Relaxed structures from a DFT study of interstitial H near the interface of amorphous ZrO2 on amorphous Al2O3

They can include metastable forms and reference structures, such as a clean host or a free molecule. Learned potentials proposed many of the starting structures, and made any amorphous part.

A periodic cell (Al52HO158Zr40, net moment 1 μB), relaxed in r2SCAN:
251
Lattice="11 0 0 0 11 0 0 0 23.5601" pbc="T T T"
O 0.697 4.493 0.113
Al 3.254 7.132 0.111
Zr 0.024 6.555 0.172
Zr 4.617 2.236 0.443
O 6.956 7.208 0.446
Zr 1.103 9.461 0.399
O 9.6 3.072 0.501
O 2.309 0.148 0.575
O 3.721 5.412 0.55
Zr 8.136 1.745 0.828
O 10.141 8.334 1.009
Zr 8.023 8.764 1.147
Zr 4.481 9.964 1.058
O 1.686 7.539 1.261
O 4.361 7.777 1.425
O 8.569 10.895 1.427
O 7.42 4.98 1.561
O 0.833 1.923 1.651
O 6.299 9.782 1.772
Zr 5.359 5.819 1.883
O 4.372 1.058 2.005
O 4.993 3.671 1.983
O 10.271 5.839 2.1
Zr 10.99 3.791 2.151
O 0.771 9.81 2.391
O 6.989 1.659 2.6
O 3.33 9.872 2.729
Zr 2.071 0.59 2.765
O 1.635 4.286 3.036
Zr 10.559 8.037 3.048
O 8.518 9.025 3.195
Zr 8.336 5.407 3.327
Zr 2.923 7.937 3.266
O 3.919 6.169 3.376
O 6.653 6.751 3.357
Zr 7.398 10.793 3.407
Zr 5.183 2.422 3.595
O 9.49 3.596 3.553
O 1.226 7.023 3.928
O 3.293 1.608 4.109
O 6.932 3.975 4.202
O 9.018 0.723 4.273
O 9.391 6.967 4.431
O 0.966 0.754 4.463
O 6.068 9.614 4.5
Zr 2.63 5.008 4.57
O 4.387 3.943 4.691
Zr 7.456 7.968 4.907
Zr 8.347 2.546 5.007
O 10.947 8.976 4.963
O 6.44 1.52 5.175
O 3.416 8.402 5.178
Zr 10.408 10.822 5.53
O 1.783 3.417 5.626
O 7.503 6.027 5.744
O 8.531 9.588 5.729
Zr 2.332 1.439 5.958
Zr 5.835 4.777 5.966
Zr 10.927 7.166 6.048
O 1.612 5.929 6.174
Zr 4.761 9.475 6.159
O 4.143 0.447 6.308
O 10.061 2.015 6.283
O 10.193 5.193 6.293
O 4.184 5.946 6.472
O 7.71 3.492 6.706
O 6.479 8.345 6.692
O 1.317 10.882 6.778
O 4.85 3.288 7.181
Zr 0.734 4.146 7.204
Zr 5.773 1.458 7.386
Zr 8.493 5.283 7.546
O 1.107 8.111 7.456
O 7.803 0.831 7.603
Zr 7.812 9.719 7.603
O 9.951 10.495 7.607
Zr 2.893 6.924 7.667
O 9.397 7.325 7.691
O 1.605 2.358 7.913
O 5.824 10.409 7.946
O 6.435 5.324 7.989
O 3.754 8.78 7.991
Zr 9.568 1.639 8.231
O 10.016 3.765 8.443
Zr 0.781 9.894 8.449
O 1.538 5.484 8.555
O 4.011 1.052 8.928
Zr 5.096 4.255 9.003
O 6.199 2.459 9.194
O 4.088 6.095 9.423
O 0.049 0.79 9.52
O 8.424 9.316 9.511
Zr 4.334 10.089 9.545
O 8.602 5.604 9.595
Zr 2.257 1.807 9.782
O 3.216 3.678 9.797
Zr 9.508 7.466 9.897
O 2.217 10.444 9.852
O 8.941 2.183 10.12
O 0.087 8.747 10.055
O 5.806 8.524 10.163
O 2.305 7.439 10.334
Zr 2.121 5.357 10.491
Zr 9.612 4.066 10.606
O 0.822 3.725 10.651
O 5.853 10.982 10.718
Zr 5.621 1.933 11.066
O 5.608 4.095 11.052
O 10.692 6.088 11.094
Zr 4.489 7.296 11.074
Zr 7.307 9.634 11.19
Zr 10.208 0.855 11.439
O 3.712 1.644 11.469
O 3.712 9.144 11.498
O 8.487 7.867 11.596
Zr 1.592 8.982 11.57
O 1.294 1.449 11.775
O 8.25 0.347 11.938
O 8.261 4.495 12.155
O 3.271 5.937 12.227
O 6.186 6.603 12.229
O 10.169 2.726 12.274
Al 6.534 4.867 12.265
O 10.96 10.116 12.306
Al 0.878 3.178 12.369
Al 2.751 1.24 12.913
O 6.492 2.136 12.903
Al 10.8 6.299 12.869
Al 7.606 7.368 13.102
O 1.159 7.47 13.061
O 0.678 4.784 13.224
O 7.002 9.114 13.182
O 2.133 10.49 13.408
Al 8.134 1.373 13.488
O 2.221 2.906 13.556
O 9.136 6.342 13.699
O 4.261 0.675 13.834
Al 2.74 6.611 13.815
O 9.816 0.742 13.882
O 6.623 4.644 14.031
Al 0.33 10.685 14.047
Al 8.413 4.567 14.103
O 3.555 8.206 14.19
Al 5.643 1.58 14.372
Al 3.61 10.043 14.412
O 8.652 2.844 14.459
O 7.047 0.519 14.714
O 4.398 5.914 14.697
Al 1.518 4.054 14.83
Al 6.907 9.76 14.825
O 6.829 7.296 14.893
Al 5.027 7.573 15.044
O 0.858 1.195 15.083
Al 10.215 2.112 15.095
Al 5.42 4.646 15.295
O 1.94 5.796 15.259
O 5.232 9.505 15.395
O 10.858 9.637 15.393
O 5.221 2.86 15.536
O 10.832 3.812 15.501
O 8.255 9.181 15.815
O 8.418 5.217 15.956
Al 8.259 7.295 16.048
O 3.083 10.786 15.952
Al 2.183 1.321 16.221
O 2.372 3.18 16.192
O 10.029 7.065 16.357
O 9.639 1.213 16.513
Al 9.354 10.411 16.542
Al 10.183 5.129 16.602
Al 0.099 8.444 16.658
O 4.523 7.422 16.828
H 3.723 7.957 16.947
Al 2.067 6.103 17.005
O 5.845 4.902 17.062
Al 4.367 10.398 17.185
Al 5.493 2.475 17.305
O 1.721 7.863 17.303
O 5.3 0.806 17.421
O 7.238 2.845 17.541
Al 7.638 4.648 17.51
O 0.594 5.462 17.594
O 7.443 7.138 17.664
Al 8.502 1.644 17.757
O 10.38 9.665 17.806
O 8.046 10.948 17.825
O 2.461 1.492 17.935
Al 2.522 3.332 17.986
O 3.16 5.212 18.042
O 9.498 4.292 18.081
Al 5.805 7.702 18.089
O 5.569 9.409 18.171
O 2.99 10.021 18.371
O 4.354 3.182 18.549
Al 4.868 5.004 18.628
Al 2.127 8.626 18.897
Al 6.935 10.225 18.938
O 1.129 3.52 19.139
O 9.13 1.999 19.338
Al 0.09 5.024 19.281
O 7.589 5.09 19.262
O 5.33 6.611 19.338
Al 10.671 10.339 19.433
Al 2.665 0.466 19.455
Al 8.034 6.882 19.496
O 9.764 6.769 19.652
O 7.599 8.757 19.702
O 0.839 0.587 19.752
Al 8.767 3.778 19.768
O 0.665 8.935 19.815
O 1.136 6.204 20.163
O 3.049 7.889 20.159
O 6.687 0.396 20.284
O 2.726 1.981 20.446
Al 0.968 2.271 20.392
O 5.282 4.441 20.402
Al 3.943 3.206 20.59
Al 0.014 7.507 20.61
O 9.413 10.694 20.586
Al 8.257 1.226 20.737
O 10.199 4.214 20.734
O 3.723 10.604 20.742
O 7.791 2.985 21.032
Al 2.691 6.286 21.028
Al 5.699 6.044 21.184
O 7.273 6.892 21.2
Al 5.247 0.257 21.448
O 2.949 4.502 21.356
Al 3.945 8.845 21.398
Al 7.217 8.63 21.456
O 5.039 2.202 21.568
O 5.64 9.338 21.673
Al 6.36 3.396 21.863
O 4.311 6.926 21.925
O 0.414 2.391 22.084
O 0.033 8.044 22.28
Al 9.482 10.545 22.365
O 8.449 0.96 22.491
Al 10.315 3.841 22.558
O 6.342 5.007 22.566
O 8.358 9.217 22.643
O 1.931 6.346 22.658
O 9.379 5.496 22.943
O 3.095 8.91 23.032
Al 2.467 4.534 23.132
O 0.035 10.935 23.061
O 5.066 0.33 23.216
O 2.737 2.759 23.433
Al 1.241 1.514 23.487
O 6.567 2.643 23.5
Al 7.695 5.686 23.489

A periodic cell (Al52HO158Zr40, charge -1), relaxed in r2SCAN:
251
Lattice="11 0 0 0 11 0 0 0 23.5601" pbc="T T T"
O 0.699 4.536 0.14
Zr 0.01 6.575 0.204
Zr 4.609 2.278 0.444
Zr 1.079 9.486 0.383
O 2.288 0.16 0.538
O 9.586 3.118 0.54
O 3.801 5.389 0.51
O 6.993 7.212 0.562
Zr 8.1 1.8 0.816
O 9.962 8.25 1.046
Zr 4.436 10.005 1.048
Zr 7.962 8.906 1.051
O 1.438 7.611 1.435
O 4.334 7.757 1.427
O 8.553 10.926 1.363
O 7.432 4.96 1.615
O 0.835 1.953 1.652
O 6.25 9.819 1.78
Zr 5.383 5.779 1.913
O 4.289 1.062 1.991
O 4.993 3.656 2.033
O 10.197 5.823 2.127
Zr 10.995 3.811 2.177
O 0.634 9.918 2.347
O 6.915 1.594 2.54
O 3.227 9.838 2.677
Zr 2.047 0.61 2.758
Zr 10.651 8.088 3.02
O 1.629 4.314 3.073
O 8.462 8.952 3.106
Zr 2.957 7.893 3.273
Zr 8.315 5.339 3.428
O 3.935 6.115 3.377
O 6.646 6.692 3.391
Zr 7.416 10.785 3.468
Zr 5.188 2.346 3.608
O 9.509 3.596 3.599
O 1.228 7.066 3.99
O 9.094 0.742 4.145
O 3.3 1.566 4.126
O 6.958 3.901 4.218
O 9.412 6.976 4.37
O 0.97 0.773 4.46
O 6.049 9.557 4.461
Zr 2.7 4.94 4.621
O 4.433 3.87 4.726
Zr 7.485 7.949 4.869
O 10.912 8.98 4.938
Zr 8.372 2.486 5.03
O 6.531 1.389 5.09
O 3.452 8.397 5.146
Zr 10.405 10.838 5.511
O 8.464 9.71 5.621
O 1.828 3.377 5.668
O 7.588 5.959 5.665
Zr 2.343 1.386 5.984
Zr 5.882 4.74 5.988
Zr 0 7.143 6.014
O 1.682 5.892 6.167
Zr 4.803 9.461 6.152
O 4.167 0.426 6.319
O 10.031 1.927 6.279
O 10.265 5.173 6.282
O 4.23 5.925 6.411
O 7.763 3.469 6.71
O 6.539 8.297 6.654
O 1.299 10.835 6.742
O 4.946 3.288 7.219
Zr 0.784 4.141 7.253
O 1.158 8.085 7.426
Zr 5.765 1.429 7.536
Zr 8.557 5.265 7.53
O 9.421 7.314 7.638
Zr 7.844 9.697 7.575
O 9.937 10.45 7.572
O 7.801 0.816 7.686
Zr 2.971 6.885 7.664
O 1.565 2.286 7.921
O 6.493 5.348 7.948
O 5.86 10.333 7.92
O 3.798 8.736 7.959
Zr 9.582 1.615 8.275
O 10.055 3.739 8.437
Zr 0.764 9.86 8.444
O 1.514 5.539 8.552
O 4.094 1.031 8.924
Zr 5.179 4.304 9.07
O 6.254 2.468 9.252
O 4.082 6.084 9.417
O 10.98 0.699 9.545
O 8.408 9.243 9.483
Zr 4.341 10.033 9.549
O 3.292 3.631 9.645
O 8.636 5.577 9.572
O 2.224 10.502 9.71
Zr 2.284 1.782 9.79
Zr 9.534 7.428 9.904
O 8.969 2.187 10.15
O 0.141 8.683 10.056
O 5.741 8.487 10.31
Zr 2.252 5.3 10.453
O 2.393 7.42 10.547
O 0.939 3.677 10.645
O 5.919 10.974 10.63
Zr 9.639 4.066 10.65
Zr 5.646 1.89 11.114
O 5.62 4.037 11.099
O 10.676 6.029 11.119
Zr 7.321 9.599 11.191
Zr 4.423 7.413 11.426
O 3.644 9.358 11.436
Zr 10.204 0.858 11.493
O 3.715 1.681 11.455
O 8.526 7.825 11.584
Zr 1.577 8.982 11.654
O 1.323 1.402 11.758
O 8.243 0.335 11.969
O 8.265 4.435 12.172
O 3.279 5.636 12.181
O 6.246 6.52 12.238
O 10.241 2.753 12.282
Al 6.536 4.797 12.332
O 10.929 10.091 12.335
Al 0.956 3.161 12.379
Al 2.778 1.18 12.91
Al 10.836 6.26 12.886
O 6.478 2.077 12.968
Al 7.635 7.307 13.097
O 1.194 7.432 13.053
O 0.746 4.766 13.246
O 7.067 9.06 13.15
O 3.954 7.82 13.507
O 2.088 10.497 13.463
Al 8.115 1.312 13.558
O 2.226 2.831 13.612
O 4.285 0.546 13.725
O 9.167 6.283 13.701
Al 2.793 6.416 13.738
O 9.854 0.764 13.875
O 6.64 4.54 14.094
Al 0.322 10.672 14.111
Al 8.432 4.528 14.165
Al 5.602 1.442 14.398
O 8.662 2.799 14.487
Al 3.508 9.997 14.578
O 7.02 0.402 14.743
O 4.373 5.678 14.677
Al 6.834 9.619 14.808
Al 1.53 4.09 14.867
O 6.821 7.25 14.867
Al 4.939 7.418 15.023
Al 10.24 2.11 15.126
O 0.86 1.173 15.19
Al 5.41 4.479 15.345
O 1.963 5.839 15.253
H 2.608 8.832 15.293
O 5.145 9.334 15.267
O 10.743 9.64 15.419
O 10.84 3.823 15.519
O 5.246 2.667 15.657
O 8.179 9.149 15.864
O 3.369 0.153 15.999
O 8.448 5.188 15.986
Al 8.209 7.285 16.069
O 2.41 3.262 16.215
Al 2.212 1.449 16.266
O 9.985 7.078 16.399
O 9.63 1.206 16.521
Al 10.267 5.199 16.626
Al 9.286 10.396 16.565
O 4.272 7.225 16.726
Al 0.071 8.456 16.69
Al 2.351 6.298 16.975
O 5.837 4.825 17.085
Al 4.258 10.414 17.336
Al 5.529 2.364 17.45
O 1.591 7.897 17.434
Al 7.63 4.688 17.525
O 0.757 5.498 17.541
O 7.267 2.852 17.605
O 7.312 7.112 17.626
Al 8.537 1.659 17.781
O 10.335 9.687 17.838
O 8.003 10.995 17.82
O 5.396 0.681 17.851
Al 5.548 7.574 17.888
O 2.441 1.606 17.994
Al 2.494 3.453 18.007
O 9.586 4.417 18.149
O 3.178 5.2 18.149
O 5.424 9.289 18.097
O 2.843 10.125 18.408
O 4.376 3.156 18.631
Al 4.889 4.968 18.659
Al 6.697 10.359 18.793
Al 2.058 8.678 18.928
O 1.126 3.578 19.178
Al 0.127 5.076 19.216
O 7.583 5.143 19.269
O 5.294 6.6 19.316
O 9.158 2.061 19.354
Al 7.937 7.028 19.418
Al 10.625 10.389 19.439
Al 2.582 0.557 19.496
O 7.506 8.916 19.595
O 9.665 6.951 19.664
O 0.766 0.671 19.763
Al 8.779 3.855 19.789
O 0.637 9.029 19.915
O 1.048 6.266 20.229
O 3.007 7.939 20.185
O 6.649 0.43 20.313
Al 0.893 2.344 20.418
O 2.653 2.026 20.543
O 5.276 4.461 20.467
Al 3.898 3.235 20.608
Al 10.932 7.588 20.641
O 9.38 10.764 20.598
Al 8.218 1.273 20.712
O 10.21 4.256 20.766
O 3.69 10.665 20.753
O 7.754 3.031 21.005
Al 2.636 6.332 21.022
Al 5.728 6.108 21.139
O 7.227 7.043 21.142
Al 7.182 8.789 21.318
O 2.911 4.559 21.364
Al 3.914 8.92 21.381
Al 5.22 0.322 21.459
O 4.999 2.251 21.61
O 5.594 9.403 21.712
Al 6.33 3.479 21.835
O 4.332 6.965 21.908
O 0.375 2.427 22.129
O 0.036 8.085 22.347
Al 9.451 10.633 22.357
O 8.426 1.049 22.486
O 6.405 5.096 22.546
Al 10.298 3.881 22.579
O 8.306 9.305 22.583
O 1.975 6.413 22.734
O 9.375 5.525 22.965
Al 2.465 4.568 23.141
O 3.096 8.912 23.058
O 0.006 10.96 23.072
O 5.065 0.38 23.238
Al 1.232 1.546 23.485
O 6.547 2.734 23.496
O 2.725 2.796 23.452
Al 3.453 7.114 23.547
Al 7.715 5.704 23.552

A periodic cell (Al52HO158Zr40, charge -1), relaxed in r2SCAN:
251
Lattice="11 0 0 0 11 0 0 0 23.5601" pbc="T T T"
O 0.729 4.502 0.118
Zr 0.086 6.551 0.108
Zr 1.131 9.448 0.35
Zr 4.624 2.311 0.431
O 9.637 3.085 0.496
O 3.757 5.393 0.495
O 7.097 7.256 0.537
O 2.329 0.144 0.565
Zr 8.137 1.811 0.799
Zr 4.491 9.988 0.962
O 10.114 8.26 1.059
Zr 8.079 8.904 1.073
O 1.68 7.525 1.22
O 4.391 7.759 1.345
O 8.593 10.956 1.436
O 7.496 4.99 1.541
O 0.865 1.919 1.668
O 6.317 9.814 1.718
Zr 5.385 5.81 1.818
O 4.347 1.121 1.992
O 5.043 3.706 1.998
Zr 0.022 3.799 2.144
O 10.265 5.84 2.103
O 0.83 9.752 2.391
O 6.984 1.662 2.593
O 3.399 9.877 2.656
Zr 2.111 0.576 2.754
Zr 10.703 7.985 3.049
O 1.64 4.291 3.066
O 8.503 8.952 3.127
Zr 3.007 7.923 3.151
O 3.968 6.144 3.329
Zr 8.303 5.326 3.351
O 6.676 6.686 3.356
Zr 7.396 10.796 3.369
O 9.496 3.559 3.547
Zr 5.175 2.421 3.595
O 1.33 6.989 3.84
O 3.293 1.603 4.119
O 6.963 3.949 4.228
O 9.003 0.661 4.302
O 9.406 6.931 4.377
O 0.979 0.72 4.458
O 6.113 9.619 4.48
Zr 2.638 5.06 4.587
O 4.394 3.951 4.687
Zr 7.467 7.946 4.872
O 10.983 8.924 4.944
Zr 8.345 2.5 5.033
O 3.465 8.427 5.061
O 6.427 1.507 5.164
Zr 10.431 10.778 5.534
O 1.82 3.433 5.641
O 8.598 9.476 5.744
O 7.496 6.011 5.758
Zr 2.322 1.427 5.963
Zr 5.796 4.787 5.99
Zr 10.829 7.158 6.119
Zr 4.752 9.451 6.134
O 1.546 5.955 6.173
O 4.133 0.424 6.286
O 10.062 1.997 6.278
O 10.147 5.168 6.29
O 4.123 5.947 6.446
O 7.699 3.454 6.727
O 6.471 8.334 6.659
O 1.298 10.863 6.784
O 4.832 3.275 7.193
Zr 0.708 4.13 7.195
Zr 5.742 1.435 7.4
O 1.07 8.105 7.475
O 7.787 0.814 7.576
Zr 8.46 5.235 7.565
Zr 7.798 9.701 7.592
O 9.93 10.486 7.6
Zr 2.834 6.909 7.71
O 9.383 7.286 7.709
O 1.554 2.339 7.91
O 3.734 8.758 7.949
O 5.81 10.387 7.937
O 6.393 5.296 7.994
Zr 9.548 1.634 8.238
O 9.984 3.755 8.441
Zr 0.74 9.888 8.475
O 1.515 5.439 8.552
O 3.951 1.015 8.874
Zr 5.071 4.209 9.045
O 6.154 2.409 9.224
O 4.078 6.058 9.43
O 0 0.769 9.527
O 8.381 9.296 9.499
Zr 4.298 10.062 9.53
O 8.551 5.583 9.606
Zr 2.228 1.784 9.781
O 3.186 3.654 9.812
O 2.184 10.434 9.841
Zr 9.458 7.445 9.932
O 8.91 2.179 10.121
O 5.781 8.503 10.148
O 0.041 8.726 10.055
O 2.273 7.419 10.256
Zr 2.086 5.347 10.512
O 0.775 3.721 10.639
Zr 9.572 4.06 10.639
O 5.804 10.959 10.691
Zr 5.617 1.897 11.132
O 5.595 4.056 11.089
O 10.634 6.085 11.1
Zr 4.481 7.269 11.079
Zr 7.261 9.623 11.194
Zr 10.154 0.854 11.463
O 3.699 1.589 11.459
O 3.677 9.112 11.454
O 8.441 7.864 11.615
Zr 1.558 8.955 11.576
O 1.266 1.44 11.753
O 8.167 0.369 11.927
O 8.235 4.471 12.188
O 3.23 5.941 12.203
O 6.167 6.569 12.217
O 10.15 2.716 12.288
Al 6.507 4.833 12.327
O 10.917 10.104 12.282
Al 0.857 3.175 12.36
Al 2.713 1.231 12.916
Al 10.763 6.299 12.883
O 6.43 2.13 12.975
O 1.121 7.477 13.01
Al 7.542 7.363 13.136
O 0.653 4.791 13.183
O 6.942 9.119 13.168
O 2.104 10.452 13.361
Al 8.067 1.338 13.533
O 2.208 2.921 13.506
O 9.1 6.348 13.716
Al 2.749 6.593 13.834
O 4.203 0.667 13.867
O 9.756 0.705 13.859
Al 0.286 10.638 14.032
O 6.612 4.654 14.098
Al 8.402 4.559 14.18
O 3.544 8.198 14.152
Al 3.559 10.005 14.413
Al 5.581 1.557 14.454
O 8.616 2.814 14.47
O 4.394 5.913 14.635
O 6.986 0.472 14.74
Al 1.51 4.091 14.823
O 6.787 7.342 14.911
Al 6.854 9.693 14.85
O 0.813 1.134 15.012
Al 10.199 2.103 15.067
O 1.931 5.822 15.236
Al 4.914 7.559 15.194
Al 5.364 4.673 15.355
O 5.177 9.496 15.441
O 10.848 9.588 15.378
O 10.798 3.828 15.453
O 5.178 2.883 15.569
O 8.261 9.174 15.793
O 3.001 10.708 15.945
O 8.449 5.215 15.99
O 2.246 3.018 16.084
Al 8.261 7.292 16.061
Al 2.109 1.225 16.206
O 10.045 7.048 16.396
O 9.631 1.208 16.496
Al 9.349 10.396 16.53
Al 10.316 5.183 16.62
Al 0.132 8.42 16.682
H 3.323 4.74 16.93
O 4.385 7.305 16.886
O 5.832 4.914 17.128
Al 2.45 6.151 17.132
Al 4.329 10.348 17.163
Al 5.459 2.516 17.337
O 5.217 0.834 17.394
O 1.675 7.85 17.361
O 7.234 2.872 17.521
Al 7.627 4.695 17.515
O 0.848 5.387 17.536
O 7.409 7.179 17.635
Al 8.469 1.639 17.723
Al 2.498 3.307 17.833
O 10.39 9.694 17.788
O 8.017 10.949 17.802
O 2.474 1.477 17.907
Al 5.697 7.69 17.985
O 9.657 4.394 18.133
O 5.56 9.413 18.137
O 2.988 10.043 18.389
O 4.287 3.297 18.563
Al 4.876 5.131 18.739
O 3.216 5.752 18.931
Al 2.145 8.627 18.884
Al 6.897 10.238 18.923
O 1.234 3.485 19.119
Al 0.201 4.948 19.193
O 9.092 2.051 19.291
O 7.646 5.097 19.257
Al 2.687 0.469 19.444
O 5.625 6.704 19.418
Al 10.695 10.362 19.406
Al 7.892 6.952 19.495
O 0.853 0.617 19.745
O 9.604 7.008 19.707
Al 8.83 3.828 19.762
O 7.534 8.825 19.753
O 0.674 8.976 19.826
O 0.971 6.213 20.186
O 3.008 7.971 20.229
O 6.686 0.443 20.268
Al 1.028 2.279 20.403
O 2.77 1.946 20.475
Al 3.947 3.228 20.526
O 5.34 4.487 20.456
O 9.433 10.774 20.547
Al 10.942 7.571 20.599
Al 8.252 1.286 20.708
O 10.287 4.169 20.716
Al 2.679 6.199 20.686
O 3.785 10.617 20.735
O 7.84 3.054 21.056
Al 5.747 6.11 21.241
O 2.941 4.467 21.328
O 7.329 6.938 21.34
Al 5.262 0.322 21.446
Al 3.977 8.868 21.393
O 5.067 2.252 21.539
Al 7.226 8.687 21.479
Al 6.367 3.473 21.827
O 5.662 9.402 21.813
O 4.39 7.003 21.94
O 0.452 2.384 22.097
O 0.068 8.105 22.31
Al 9.532 10.627 22.302
O 8.466 1.009 22.478
Al 10.354 3.84 22.533
O 6.347 5.055 22.637
O 1.973 6.339 22.558
O 8.417 9.302 22.618
O 9.433 5.495 22.908
O 3.099 8.94 23.03
Al 2.48 4.562 23.058
O 0.052 10.954 23.082
O 5.075 0.425 23.219
O 2.741 2.78 23.442
Al 7.76 5.752 23.445
Al 1.277 1.528 23.493
O 6.582 2.695 23.481
Al 3.326 7.108 23.518
